Relaxed structures from a DFT study of the reaction In (adatom) + Si (top layer) → In (top layer) + Si (adatom) (incorporation of an adatom) on clean Si(001)-2×1, strained by +3.0% in its plane

They can include metastable forms and reference structures, such as a clean host or a free molecule. Learned potentials proposed many of the starting structures, and made any amorphous part.

A slab (H32InSi112, net moment 1 μB), relaxed in r2SCAN+rVV10 with the first 64 atoms held:
145
Lattice="15.836 0 0 0 15.836 0 0 0 25" pbc="T T F"
H 1.98 0.826 6
H 5.939 0.826 6
H 9.898 0.826 6
H 13.857 0.826 6
H 1.98 3.134 6
H 5.939 3.134 6
H 9.898 3.134 6
H 13.857 3.134 6
H 1.98 4.785 6
H 5.939 4.785 6
H 9.898 4.785 6
H 13.857 4.785 6
H 1.98 7.093 6
H 5.939 7.093 6
H 9.898 7.093 6
H 13.857 7.093 6
H 1.98 8.743 6
H 5.939 8.743 6
H 9.898 8.743 6
H 13.857 8.743 6
H 1.98 11.052 6
H 5.939 11.052 6
H 9.898 11.052 6
H 13.857 11.052 6
H 1.98 12.703 6
H 5.939 12.703 6
H 9.898 12.703 6
H 13.857 12.703 6
H 1.98 15.011 6
H 5.939 15.011 6
H 9.898 15.011 6
H 13.857 15.011 6
Si 1.98 1.98 6.942
Si 5.939 1.98 6.942
Si 9.898 1.98 6.942
Si 13.857 1.98 6.942
Si 1.98 5.939 6.942
Si 5.939 5.939 6.942
Si 9.898 5.939 6.942
Si 13.857 5.939 6.942
Si 1.98 9.898 6.942
Si 5.939 9.898 6.942
Si 9.898 9.898 6.942
Si 13.857 9.898 6.942
Si 1.98 13.857 6.942
Si 5.939 13.857 6.942
Si 9.898 13.857 6.942
Si 13.857 13.857 6.942
Si 0 1.98 8.273
Si 3.959 1.98 8.273
Si 7.918 1.98 8.273
Si 11.877 1.98 8.273
Si 0 5.939 8.273
Si 3.959 5.939 8.273
Si 7.918 5.939 8.273
Si 11.877 5.939 8.273
Si 0 9.898 8.273
Si 3.959 9.898 8.273
Si 7.918 9.898 8.273
Si 11.877 9.898 8.273
Si 0 13.857 8.273
Si 3.959 13.857 8.273
Si 7.918 13.857 8.273
Si 11.877 13.857 8.273
Si 4.004 0.002 9.609
Si 7.897 0.001 9.603
Si 11.918 -0.001 9.599
Si 15.829 0.002 9.609
Si 3.979 3.957 9.593
Si 7.875 3.955 9.592
Si 11.891 3.959 9.598
Si 15.792 3.956 9.595
Si 3.995 7.918 9.601
Si 7.904 7.921 9.596
Si 11.929 7.921 9.591
Si 15.812 7.923 9.596
Si 3.972 11.875 9.604
Si 7.871 11.878 9.6
Si 11.895 11.876 9.603
Si 15.798 11.873 9.607
Si 9.913 0 10.839
Si 1.964 3.93 10.827
Si 9.875 3.967 10.835
Si 1.984 7.931 10.838
Si 9.926 7.921 10.821
Si 9.876 11.87 10.838
Si 2.006 0.005 10.865
Si 1.964 11.879 10.858
Si 5.957 0.003 11.037
Si 5.927 3.947 11.006
Si 13.836 3.962 11.011
Si 5.959 7.928 11.01
Si 13.871 7.93 11.02
Si 5.917 11.881 11.02
Si 13.841 11.87 11.026
Si 13.873 15.83 11.017
Si 2.007 1.991 12.149
Si 9.875 1.979 12.117
Si 1.919 5.924 12.052
Si 9.894 5.948 12.105
Si 1.975 9.885 12.142
Si 9.904 9.89 12.112
Si 1.987 13.855 12.129
Si 9.879 13.859 12.12
Si 5.928 1.992 12.418
Si 13.859 1.98 12.382
Si 5.965 5.936 12.356
Si 13.812 5.945 12.381
Si 5.952 9.902 12.398
Si 13.852 9.898 12.421
Si 5.929 13.85 12.411
Si 13.882 13.851 12.401
Si 3.82 5.927 13.428
Si 0.075 5.906 13.546
Si 0.107 1.991 13.604
Si 11.767 1.968 13.587
Si 8.024 2.09 13.614
Si 8.036 5.86 13.612
Si 11.738 6.062 13.63
Si 11.753 9.776 13.635
Si 3.864 9.864 13.613
Si 0.113 10.018 13.64
Si 8.042 9.979 13.614
Si 0.132 13.761 13.634
Si 8.024 13.752 13.615
Si 11.777 13.867 13.586
Si 3.845 13.962 13.637
Si 3.844 1.937 13.652
Si 10.836 4.01 14.307
Si 0.921 7.936 14.293
Si 8.934 7.919 14.312
Si 10.847 11.827 14.309
Si 2.936 11.915 14.314
Si 1.051 15.805 14.297
Si 8.728 0.003 14.422
Si 3.207 3.992 14.641
Si 11.015 15.834 14.638
Si 0.853 3.974 14.659
Si 3.188 7.856 14.698
Si 3.267 0.019 14.979
Si 8.613 3.977 14.97
Si 11.16 7.919 15.03
Si 0.717 11.89 15.002
Si 8.627 11.864 14.959
In 4.004 5.9 16.57

A slab (H32InSi112, net moment 1 μB), relaxed in r2SCAN+rVV10 with the first 64 atoms held:
145
Lattice="15.836 0 0 0 15.836 0 0 0 25" pbc="T T F"
H 1.98 0.826 6
H 5.939 0.826 6
H 9.898 0.826 6
H 13.857 0.826 6
H 1.98 3.134 6
H 5.939 3.134 6
H 9.898 3.134 6
H 13.857 3.134 6
H 1.98 4.785 6
H 5.939 4.785 6
H 9.898 4.785 6
H 13.857 4.785 6
H 1.98 7.093 6
H 5.939 7.093 6
H 9.898 7.093 6
H 13.857 7.093 6
H 1.98 8.743 6
H 5.939 8.743 6
H 9.898 8.743 6
H 13.857 8.743 6
H 1.98 11.052 6
H 5.939 11.052 6
H 9.898 11.052 6
H 13.857 11.052 6
H 1.98 12.703 6
H 5.939 12.703 6
H 9.898 12.703 6
H 13.857 12.703 6
H 1.98 15.011 6
H 5.939 15.011 6
H 9.898 15.011 6
H 13.857 15.011 6
Si 1.98 1.98 6.942
Si 5.939 1.98 6.942
Si 9.898 1.98 6.942
Si 13.857 1.98 6.942
Si 1.98 5.939 6.942
Si 5.939 5.939 6.942
Si 9.898 5.939 6.942
Si 13.857 5.939 6.942
Si 1.98 9.898 6.942
Si 5.939 9.898 6.942
Si 9.898 9.898 6.942
Si 13.857 9.898 6.942
Si 1.98 13.857 6.942
Si 5.939 13.857 6.942
Si 9.898 13.857 6.942
Si 13.857 13.857 6.942
Si 0 1.98 8.273
Si 3.959 1.98 8.273
Si 7.918 1.98 8.273
Si 11.877 1.98 8.273
Si 0 5.939 8.273
Si 3.959 5.939 8.273
Si 7.918 5.939 8.273
Si 11.877 5.939 8.273
Si 0 9.898 8.273
Si 3.959 9.898 8.273
Si 7.918 9.898 8.273
Si 11.877 9.898 8.273
Si 0 13.857 8.273
Si 3.959 13.857 8.273
Si 7.918 13.857 8.273
Si 11.877 13.857 8.273
Si 3.97 0.003 9.597
Si 7.876 0.001 9.596
Si 15.786 -0.001 9.605
Si 4.014 3.959 9.594
Si 7.906 3.959 9.601
Si 11.932 3.959 9.599
Si 15.819 3.959 9.605
Si 3.969 7.915 9.597
Si 7.877 7.917 9.597
Si 11.897 7.92 9.608
Si 15.786 7.919 9.605
Si 4.001 11.877 9.592
Si 7.901 11.877 9.592
Si 11.928 11.877 9.599
Si 15.81 11.877 9.599
Si 11.898 15.834 9.608
Si 1.956 0.006 10.842
Si 9.878 0 10.842
Si 2.01 3.959 10.824
Si 9.928 3.959 10.83
Si 1.955 7.91 10.841
Si 9.879 7.92 10.843
Si 1.992 11.876 10.823
Si 9.918 11.878 10.822
Si 5.917 0.025 11.004
Si 13.839 -0.002 11.043
Si 5.963 3.959 11.021
Si 13.876 3.96 11.038
Si 5.918 7.893 11.004
Si 13.838 7.92 11.044
Si 5.953 11.877 11.005
Si 13.872 11.877 11.039
Si 1.986 1.988 12.115
Si 9.895 1.984 12.119
Si 1.985 5.929 12.117
Si 9.895 5.936 12.119
Si 1.956 9.905 12.104
Si 9.889 9.914 12.109
Si 1.958 13.846 12.107
Si 9.888 13.843 12.109
Si 5.935 1.989 12.408
Si 13.85 1.98 12.427
Si 5.935 5.929 12.407
Si 13.85 5.938 12.428
Si 5.946 9.877 12.354
Si 13.868 9.905 12.432
Si 13.866 13.849 12.431
Si 5.947 13.876 12.354
Si 3.856 9.924 13.542
Si 3.858 13.826 13.542
Si 0.125 1.904 13.62
Si 8.029 1.892 13.616
Si 3.843 2.1 13.625
Si 11.742 2.079 13.637
Si 3.843 5.822 13.626
Si 11.743 5.839 13.638
Si 0.124 6.02 13.627
Si 8.029 6.023 13.614
Si 0.147 9.826 13.644
Si 8.026 9.824 13.561
Si 11.746 9.935 13.625
Si 11.746 13.821 13.627
Si 0.145 13.925 13.645
Si 8.026 13.931 13.562
Si 2.962 0.035 14.295
Si 10.824 0.025 14.328
Si 1.026 3.963 14.322
Si 8.912 3.957 14.328
Si 2.957 7.883 14.299
Si 10.826 7.893 14.326
Si 0.923 11.876 14.523
Si 8.517 11.877 14.65
Si 10.932 11.878 14.746
Si 3.29 11.876 14.8
Si 0.745 0.009 14.94
Si 8.589 7.937 14.93
Si 8.587 15.816 14.939
Si 3.254 3.961 15.014
Si 11.138 3.958 14.992
Si 0.739 7.912 14.956
In 5.936 11.866 15.939

A slab (H32InSi112, net moment 1 μB), relaxed in r2SCAN+rVV10 with the first 64 atoms held:
145
Lattice="15.836 0 0 0 15.836 0 0 0 25" pbc="T T F"
H 1.98 0.826 6
H 5.939 0.826 6
H 9.898 0.826 6
H 13.857 0.826 6
H 1.98 3.134 6
H 5.939 3.134 6
H 9.898 3.134 6
H 13.857 3.134 6
H 1.98 4.785 6
H 5.939 4.785 6
H 9.898 4.785 6
H 13.857 4.785 6
H 1.98 7.093 6
H 5.939 7.093 6
H 9.898 7.093 6
H 13.857 7.093 6
H 1.98 8.743 6
H 5.939 8.743 6
H 9.898 8.743 6
H 13.857 8.743 6
H 1.98 11.052 6
H 5.939 11.052 6
H 9.898 11.052 6
H 13.857 11.052 6
H 1.98 12.703 6
H 5.939 12.703 6
H 9.898 12.703 6
H 13.857 12.703 6
H 1.98 15.011 6
H 5.939 15.011 6
H 9.898 15.011 6
H 13.857 15.011 6
Si 1.98 1.98 6.942
Si 5.939 1.98 6.942
Si 9.898 1.98 6.942
Si 13.857 1.98 6.942
Si 1.98 5.939 6.942
Si 5.939 5.939 6.942
Si 9.898 5.939 6.942
Si 13.857 5.939 6.942
Si 1.98 9.898 6.942
Si 5.939 9.898 6.942
Si 9.898 9.898 6.942
Si 13.857 9.898 6.942
Si 1.98 13.857 6.942
Si 5.939 13.857 6.942
Si 9.898 13.857 6.942
Si 13.857 13.857 6.942
Si 0 1.98 8.273
Si 3.959 1.98 8.273
Si 7.918 1.98 8.273
Si 11.877 1.98 8.273
Si 0 5.939 8.273
Si 3.959 5.939 8.273
Si 7.918 5.939 8.273
Si 11.877 5.939 8.273
Si 0 9.898 8.273
Si 3.959 9.898 8.273
Si 7.918 9.898 8.273
Si 11.877 9.898 8.273
Si 0 13.857 8.273
Si 3.959 13.857 8.273
Si 7.918 13.857 8.273
Si 11.877 13.857 8.273
Si 4 -0.001 9.603
Si 7.9 0 9.599
Si 11.932 0.001 9.595
Si 15.819 0.001 9.6
Si 3.975 3.96 9.598
Si 7.873 3.964 9.602
Si 11.891 3.961 9.606
Si 15.785 3.957 9.596
Si 4.012 7.918 9.594
Si 7.899 7.917 9.6
Si 11.925 7.916 9.595
Si 15.82 7.916 9.597
Si 3.974 11.878 9.599
Si 7.872 11.872 9.604
Si 11.893 11.875 9.606
Si 15.796 11.88 9.601
Si 1.993 0 10.842
Si 9.924 0.001 10.818
Si 1.955 3.963 10.826
Si 2.006 7.911 10.822
Si 9.92 7.917 10.827
Si 1.965 11.879 10.844
Si 9.874 3.967 10.85
Si 9.875 11.868 10.85
Si 5.956 0.002 11.026
Si 13.878 0.006 11.028
Si 5.918 3.965 11.017
Si 13.836 3.954 11.024
Si 5.955 7.917 11.025
Si 13.876 7.911 11.016
Si 5.916 11.872 11.023
Si 13.842 11.882 11.022
Si 1.955 1.985 12.108
Si 9.904 1.974 12.11
Si 1.979 5.939 12.111
Si 9.887 5.959 12.13
Si 1.999 9.889 12.103
Si 9.887 9.876 12.13
Si 1.976 13.859 12.138
Si 9.904 13.863 12.107
Si 5.952 1.989 12.397
Si 13.855 1.982 12.418
Si 5.925 5.935 12.405
Si 13.869 5.934 12.399
Si 5.925 9.895 12.406
Si 13.858 9.893 12.386
Si 5.957 13.854 12.402
Si 13.84 13.861 12.41
Si 11.753 1.873 13.623
Si 3.847 1.973 13.584
Si 0.122 2.086 13.619
Si 8.044 2.066 13.619
Si 0.121 5.835 13.626
Si 8.022 5.894 13.599
Si 3.834 6.045 13.627
Si 11.777 6.002 13.605
Si 3.832 9.777 13.618
Si 11.775 9.828 13.605
Si 0.119 9.925 13.585
Si 8.023 9.938 13.598
Si 0.097 13.821 13.616
Si 8.049 13.773 13.618
Si 3.866 13.885 13.61
Si 11.747 13.967 13.624
Si 8.939 0.003 14.327
Si 2.91 4.003 14.316
Si 10.877 3.95 14.301
Si 1.035 7.882 14.316
Si 10.88 11.884 14.297
Si 3.045 11.842 14.407
Si 0.823 0.026 14.51
Si 8.636 7.917 14.644
Si 3.121 0.015 14.678
Si 0.781 11.865 14.762
Si 8.653 3.984 14.894
Si 11.135 7.916 14.875
Si 8.657 11.85 14.889
Si 11.163 0.003 15
Si 0.689 3.962 15.001
Si 3.258 7.911 15.007
In 9.657 7.948 17.195

A slab (H32InSi112, net moment 1 μB), relaxed in r2SCAN+rVV10 with the first 64 atoms held:
145
Lattice="15.836 0 0 0 15.836 0 0 0 25" pbc="T T F"
H 1.98 0.826 6
H 5.939 0.826 6
H 9.898 0.826 6
H 13.857 0.826 6
H 1.98 3.134 6
H 5.939 3.134 6
H 9.898 3.134 6
H 13.857 3.134 6
H 1.98 4.785 6
H 5.939 4.785 6
H 9.898 4.785 6
H 13.857 4.785 6
H 1.98 7.093 6
H 5.939 7.093 6
H 9.898 7.093 6
H 13.857 7.093 6
H 1.98 8.743 6
H 5.939 8.743 6
H 9.898 8.743 6
H 13.857 8.743 6
H 1.98 11.052 6
H 5.939 11.052 6
H 9.898 11.052 6
H 13.857 11.052 6
H 1.98 12.703 6
H 5.939 12.703 6
H 9.898 12.703 6
H 13.857 12.703 6
H 1.98 15.011 6
H 5.939 15.011 6
H 9.898 15.011 6
H 13.857 15.011 6
Si 1.98 1.98 6.942
Si 5.939 1.98 6.942
Si 9.898 1.98 6.942
Si 13.857 1.98 6.942
Si 1.98 5.939 6.942
Si 5.939 5.939 6.942
Si 9.898 5.939 6.942
Si 13.857 5.939 6.942
Si 1.98 9.898 6.942
Si 5.939 9.898 6.942
Si 9.898 9.898 6.942
Si 13.857 9.898 6.942
Si 1.98 13.857 6.942
Si 5.939 13.857 6.942
Si 9.898 13.857 6.942
Si 13.857 13.857 6.942
Si 0 1.98 8.273
Si 3.959 1.98 8.273
Si 7.918 1.98 8.273
Si 11.877 1.98 8.273
Si 0 5.939 8.273
Si 3.959 5.939 8.273
Si 7.918 5.939 8.273
Si 11.877 5.939 8.273
Si 0 9.898 8.273
Si 3.959 9.898 8.273
Si 7.918 9.898 8.273
Si 11.877 9.898 8.273
Si 0 13.857 8.273
Si 3.959 13.857 8.273
Si 7.918 13.857 8.273
Si 11.877 13.857 8.273
Si 7.901 0.001 9.6
Si 3.958 3.964 9.609
Si 7.883 3.962 9.603
Si 11.904 3.964 9.616
Si 15.794 3.964 9.606
Si 4.007 7.918 9.598
Si 7.911 7.915 9.606
Si 11.893 7.906 9.594
Si 15.818 7.918 9.586
Si 3.981 11.882 9.591
Si 7.888 11.876 9.598
Si 11.88 11.886 9.588
Si 15.8 11.877 9.594
Si 3.979 15.827 9.609
Si 11.939 15.834 9.601
Si 15.825 15.831 9.603
Si 9.928 0.002 10.829
Si 1.997 7.923 10.825
Si 1.976 11.873 10.835
Si 1.947 3.992 10.874
Si 9.886 3.988 10.856
Si 9.909 7.914 10.883
Si 9.885 11.85 10.856
Si 1.979 15.806 10.879
Si 5.943 -0.001 11.007
Si 5.917 3.955 11.004
Si 13.858 3.972 11.043
Si 5.965 7.914 11.012
Si 13.855 7.888 10.963
Si 5.931 11.885 10.996
Si 13.827 11.901 10.972
Si 13.897 15.829 11.033
Si 1.958 1.981 12.124
Si 9.924 1.99 12.108
Si 2.039 9.894 12.095
Si 9.928 13.849 12.107
Si 9.901 5.931 12.198
Si 1.938 5.99 12.164
Si 9.913 9.9 12.191
Si 13.791 9.892 12.242
Si 1.967 13.81 12.175
Si 5.913 1.973 12.383
Si 13.878 1.976 12.407
Si 5.942 5.922 12.381
Si 13.877 5.962 12.423
Si 5.977 9.913 12.357
Si 13.88 13.841 12.414
Si 5.929 13.862 12.383
Si 0.03 9.884 13.353
Si 3.826 1.913 13.607
Si 11.785 1.891 13.606
Si 8.014 1.983 13.574
Si 0.122 2.066 13.638
Si 7.98 5.855 13.637
Si 3.865 5.992 13.594
Si 11.843 9.721 13.645
Si 3.914 9.901 13.558
Si 7.998 9.98 13.625
Si 8.024 13.849 13.577
Si 3.855 13.879 13.623
Si 11.786 13.951 13.604
Si 0.117 6.011 13.708
Si 11.822 6.126 13.667
Si 0.106 13.702 13.705
Si 8.989 0 14.305
Si 2.932 3.973 14.33
Si 11.031 4.006 14.299
Si 11.05 11.833 14.29
Si 0.958 15.807 14.374
Si 8.753 3.915 14.643
Si 3.227 11.854 14.645
Si 8.771 11.914 14.638
Si 3.187 7.968 14.681
In 9.088 7.918 14.786
Si 0.808 8.083 14.785
Si 0.861 11.67 14.794
Si 3.199 15.817 14.823
Si 0.722 4.009 14.89
Si 11.209 0.003 14.973
Si 11.683 7.932 15.243
Si 15.419 9.896 15.73

A slab (H32InSi112, net moment 1 μB), relaxed in r2SCAN+rVV10 with the first 64 atoms held:
145
Lattice="15.836 0 0 0 15.836 0 0 0 25" pbc="T T F"
H 1.98 0.826 6
H 5.939 0.826 6
H 9.898 0.826 6
H 13.857 0.826 6
H 1.98 3.134 6
H 5.939 3.134 6
H 9.898 3.134 6
H 13.857 3.134 6
H 1.98 4.785 6
H 5.939 4.785 6
H 9.898 4.785 6
H 13.857 4.785 6
H 1.98 7.093 6
H 5.939 7.093 6
H 9.898 7.093 6
H 13.857 7.093 6
H 1.98 8.743 6
H 5.939 8.743 6
H 9.898 8.743 6
H 13.857 8.743 6
H 1.98 11.052 6
H 5.939 11.052 6
H 9.898 11.052 6
H 13.857 11.052 6
H 1.98 12.703 6
H 5.939 12.703 6
H 9.898 12.703 6
H 13.857 12.703 6
H 1.98 15.011 6
H 5.939 15.011 6
H 9.898 15.011 6
H 13.857 15.011 6
Si 1.98 1.98 6.942
Si 5.939 1.98 6.942
Si 9.898 1.98 6.942
Si 13.857 1.98 6.942
Si 1.98 5.939 6.942
Si 5.939 5.939 6.942
Si 9.898 5.939 6.942
Si 13.857 5.939 6.942
Si 1.98 9.898 6.942
Si 5.939 9.898 6.942
Si 9.898 9.898 6.942
Si 13.857 9.898 6.942
Si 1.98 13.857 6.942
Si 5.939 13.857 6.942
Si 9.898 13.857 6.942
Si 13.857 13.857 6.942
Si 0 1.98 8.273
Si 3.959 1.98 8.273
Si 7.918 1.98 8.273
Si 11.877 1.98 8.273
Si 0 5.939 8.273
Si 3.959 5.939 8.273
Si 7.918 5.939 8.273
Si 11.877 5.939 8.273
Si 0 9.898 8.273
Si 3.959 9.898 8.273
Si 7.918 9.898 8.273
Si 11.877 9.898 8.273
Si 0 13.857 8.273
Si 3.959 13.857 8.273
Si 7.918 13.857 8.273
Si 11.877 13.857 8.273
Si 3.971 0.005 9.609
Si 7.849 0.002 9.599
Si 11.896 -0.001 9.601
Si 15.808 0.009 9.618
Si 3.988 3.952 9.588
Si 7.922 3.95 9.591
Si 11.917 3.959 9.594
Si 15.813 3.953 9.591
Si 3.982 7.918 9.597
Si 7.897 7.93 9.586
Si 11.889 7.921 9.605
Si 15.788 7.918 9.594
Si 3.994 11.879 9.599
Si 7.895 11.871 9.62
Si 11.918 11.875 9.601
Si 15.834 11.873 9.609
Si 1.981 3.962 10.836
Si 1.959 7.914 10.828
Si 9.861 15.833 10.809
Si 1.978 0.032 10.882
Si 9.927 3.975 10.857
Si 9.88 7.92 10.862
Si 2.01 11.85 10.871
Si 9.922 11.857 10.862
Si 5.901 0.006 11.046
Si 13.842 0.001 11.028
Si 5.961 3.911 10.955
Si 13.867 3.944 10.996
Si 5.956 7.948 10.98
Si 13.837 7.922 11.013
Si 5.928 11.885 11.03
Si 13.878 11.888 11.004
Si 9.891 1.968 12.11
Si 1.911 5.941 12.095
Si 2.005 13.857 12.13
Si 9.894 13.864 12.116
Si 1.996 2.026 12.181
Si 5.975 5.908 12.22
Si 9.897 5.955 12.173
Si 2.01 9.852 12.16
Si 9.908 9.879 12.182
Si 5.938 1.994 12.435
Si 13.84 1.981 12.402
Si 13.812 5.918 12.351
Si 5.883 9.908 12.408
Si 13.841 9.92 12.374
Si 5.937 13.861 12.431
Si 13.854 13.855 12.402
Si 3.917 5.939 13.356
Si 8.039 1.825 13.636
Si 0.093 1.973 13.62
Si 11.752 2.065 13.621
Si 7.927 5.819 13.593
Si 0.036 5.937 13.557
Si 11.785 5.888 13.628
Si 0.082 9.848 13.588
Si 11.798 9.946 13.64
Si 7.946 10.02 13.614
Si 3.841 13.768 13.646
Si 11.762 13.775 13.624
Si 0.121 13.906 13.601
Si 8.038 14.015 13.643
Si 3.86 2.13 13.71
Si 3.821 9.841 13.709
Si 10.87 0.001 14.349
Si 8.946 3.858 14.278
Si 1.031 11.859 14.332
Si 8.957 11.987 14.295
Si 3.033 0.026 14.409
Si 0.728 3.988 14.654
Si 0.754 7.873 14.679
In 8.895 7.91 14.737
Si 0.78 0.019 14.765
Si 3.097 4.161 14.803
Si 3.132 7.756 14.77
Si 11.481 7.913 14.818
Si 11.169 3.967 14.944
Si 3.241 11.832 14.917
Si 11.182 11.874 14.95
Si 8.633 0.003 15.051
Si 4.349 5.952 15.733

A slab (H32InSi112, net moment 1 μB), relaxed in r2SCAN+rVV10 with the first 64 atoms held:
145
Lattice="15.836 0 0 0 15.836 0 0 0 25" pbc="T T F"
H 1.98 0.826 6
H 5.939 0.826 6
H 9.898 0.826 6
H 13.857 0.826 6
H 1.98 3.134 6
H 5.939 3.134 6
H 9.898 3.134 6
H 13.857 3.134 6
H 1.98 4.785 6
H 5.939 4.785 6
H 9.898 4.785 6
H 13.857 4.785 6
H 1.98 7.093 6
H 5.939 7.093 6
H 9.898 7.093 6
H 13.857 7.093 6
H 1.98 8.743 6
H 5.939 8.743 6
H 9.898 8.743 6
H 13.857 8.743 6
H 1.98 11.052 6
H 5.939 11.052 6
H 9.898 11.052 6
H 13.857 11.052 6
H 1.98 12.703 6
H 5.939 12.703 6
H 9.898 12.703 6
H 13.857 12.703 6
H 1.98 15.011 6
H 5.939 15.011 6
H 9.898 15.011 6
H 13.857 15.011 6
Si 1.98 1.98 6.942
Si 5.939 1.98 6.942
Si 9.898 1.98 6.942
Si 13.857 1.98 6.942
Si 1.98 5.939 6.942
Si 5.939 5.939 6.942
Si 9.898 5.939 6.942
Si 13.857 5.939 6.942
Si 1.98 9.898 6.942
Si 5.939 9.898 6.942
Si 9.898 9.898 6.942
Si 13.857 9.898 6.942
Si 1.98 13.857 6.942
Si 5.939 13.857 6.942
Si 9.898 13.857 6.942
Si 13.857 13.857 6.942
Si 0 1.98 8.273
Si 3.959 1.98 8.273
Si 7.918 1.98 8.273
Si 11.877 1.98 8.273
Si 0 5.939 8.273
Si 3.959 5.939 8.273
Si 7.918 5.939 8.273
Si 11.877 5.939 8.273
Si 0 9.898 8.273
Si 3.959 9.898 8.273
Si 7.918 9.898 8.273
Si 11.877 9.898 8.273
Si 0 13.857 8.273
Si 3.959 13.857 8.273
Si 7.918 13.857 8.273
Si 11.877 13.857 8.273
Si 3.989 0.005 9.583
Si 7.888 0.001 9.592
Si 15.831 0.012 9.581
Si 3.974 3.957 9.601
Si 7.901 3.954 9.631
Si 11.887 3.956 9.619
Si 15.773 3.955 9.599
Si 4.001 7.917 9.596
Si 7.913 7.922 9.618
Si 11.909 7.923 9.62
Si 15.808 7.919 9.606
Si 3.971 11.879 9.587
Si 7.88 11.873 9.608
Si 11.905 11.877 9.591
Si 15.82 11.868 9.573
Si 11.911 15.833 9.597
Si 1.996 0.015 10.833
Si 1.945 3.961 10.82
Si 1.996 7.906 10.832
Si 9.898 11.842 10.846
Si 1.968 11.874 10.835
Si 9.894 15.829 10.838
Si 9.905 3.952 10.919
Si 9.913 7.928 10.906
Si 5.928 0.02 10.989
Si 13.891 0.034 10.976
Si 5.919 3.96 11.022
Si 13.829 3.953 11.04
Si 5.952 7.909 11.014
Si 13.866 7.918 11.039
Si 13.882 11.847 10.959
Si 5.905 11.878 11.002
Si 1.968 1.991 12.11
Si 1.968 5.93 12.112
Si 1.992 9.894 12.112
Si 9.85 13.832 12.095
Si 1.983 13.859 12.105
Si 9.922 1.934 12.186
Si 9.915 5.94 12.223
Si 9.951 9.922 12.214
Si 13.93 13.855 12.237
Si 5.854 13.88 12.343
Si 5.906 1.977 12.396
Si 13.86 1.963 12.43
Si 5.92 5.932 12.403
Si 13.853 5.932 12.421
Si 5.9 9.901 12.367
Si 13.834 9.92 12.404
Si 11.867 13.856 13.366
Si 7.911 13.968 13.546
Si 3.82 1.9 13.618
Si 7.998 1.954 13.607
Si 0.12 2.101 13.634
Si 0.115 5.82 13.628
Si 7.978 5.89 13.644
Si 3.828 6.019 13.612
Si 3.834 9.791 13.609
Si 0.099 9.91 13.575
Si 7.955 9.966 13.598
Si 0.094 13.848 13.569
Si 3.813 13.975 13.607
Si 11.785 1.855 13.705
Si 11.814 6.121 13.706
Si 11.807 9.856 13.74
Si 8.824 11.977 14.21
Si 1.023 0.05 14.302
Si 2.931 3.962 14.317
Si 1.025 7.869 14.307
Si 11.009 3.991 14.391
Si 3.137 11.881 14.417
Si 8.747 3.922 14.598
Si 0.85 11.88 14.62
Si 11.133 11.997 14.745
Si 8.666 15.834 14.705
In 9.14 7.932 14.805
Si 11.038 15.643 14.799
Si 3.243 0.017 14.974
Si 0.704 3.963 15.024
Si 3.247 7.904 14.96
Si 11.714 7.977 15.266
Si 12.262 13.844 15.752
